Relaxed structures from a DFT study of the reaction Ge (adatom) + Ga (top layer) → Ge (top layer) + Ga (adatom) (an adatom's exchange into the top layer) on clean GaN(11-20)

They can include metastable forms and reference structures, such as a clean host or a free molecule. Learned potentials proposed many of the starting structures, and made any amorphous part.

A slab (Ga40GeH16N40), relaxed in r2SCAN+rVV10 with the first 32 atoms held:
97
Lattice="11.0051 0 0 0 10.3482 0 0 0 22.5" pbc="T T F"
H 3.844 2.071 6
H 9.347 2.071 6
H 1.658 4.658 6
H 7.161 4.658 6
H 3.844 7.245 6
H 9.347 7.245 6
H 1.658 9.832 6
H 7.161 9.832 6
H 1.394 2.281 6.458
H 6.897 2.281 6.458
H 4.109 4.868 6.458
H 9.611 4.868 6.458
H 1.394 7.455 6.458
H 6.897 7.455 6.458
H 4.109 10.042 6.458
H 9.611 10.042 6.458
Ga 0.917 0 7.284
Ga 6.42 0 7.284
N 0.917 1.949 7.284
N 6.42 1.949 7.284
Ga 4.585 2.587 7.284
Ga 10.088 2.587 7.284
N 4.585 4.536 7.284
N 10.088 4.536 7.284
Ga 0.917 5.174 7.284
Ga 6.42 5.174 7.284
N 0.917 7.123 7.284
N 6.42 7.123 7.284
Ga 4.585 7.761 7.284
Ga 10.088 7.761 7.284
N 4.585 9.71 7.284
N 10.088 9.71 7.284
Ga 3.643 0.023 8.868
Ga 9.151 0.027 8.872
N 3.684 1.971 8.891
N 9.191 1.973 8.894
Ga 1.851 2.619 8.872
Ga 7.363 2.613 8.87
N 1.812 4.563 8.897
N 7.324 4.558 8.889
Ga 3.642 5.206 8.86
Ga 9.154 5.203 8.874
N 3.692 7.149 8.899
N 9.186 7.148 8.889
Ga 1.856 7.785 8.867
Ga 7.358 7.789 8.866
N 1.814 9.732 8.889
N 7.319 9.735 8.889
N 4.594 4.549 10.442
N 0.919 7.151 10.438
N 6.437 7.15 10.447
Ga 0.899 0.03 10.454
Ga 6.409 0.032 10.455
N 0.927 1.98 10.454
N 6.445 1.983 10.462
Ga 4.603 2.593 10.455
Ga 10.094 2.62 10.469
N 10.058 4.568 10.469
Ga 0.89 5.201 10.482
Ga 6.431 5.205 10.456
Ga 4.607 7.799 10.482
Ga 10.086 7.789 10.465
N 4.571 9.747 10.454
N 10.064 9.743 10.462
Ga 3.631 5.206 11.984
Ga 9.152 0.031 12.109
N 3.667 1.945 12.074
N 9.173 1.98 12.091
Ga 1.845 2.608 12.094
Ga 7.35 2.595 12.119
N 7.342 4.549 12.093
N 1.835 4.551 12.059
Ga 9.197 5.203 12.141
N 9.135 7.145 12.073
N 3.678 7.153 12.065
Ga 1.836 7.777 12.065
Ga 7.311 7.802 12.092
N 1.828 9.726 12.054
N 7.334 9.74 12.064
Ga 3.651 10.322 12.104
Ga 0.733 0.131 13.439
Ga 6.203 0.09 13.432
Ga 4.732 2.713 13.443
Ga 6.258 5.353 13.418
Ga 10.257 7.911 13.423
Ga 10.291 2.75 13.463
N 0.944 1.941 13.645
N 6.383 1.919 13.645
N 0.914 7.157 13.595
N 6.326 7.167 13.59
N 4.572 9.592 13.622
N 4.544 4.571 13.662
N 10.143 4.56 13.667
Ga 0.882 5.285 13.661
N 10.061 9.722 13.656
Ge 4.538 7.737 13.791
Ga 3.208 5.716 14.842
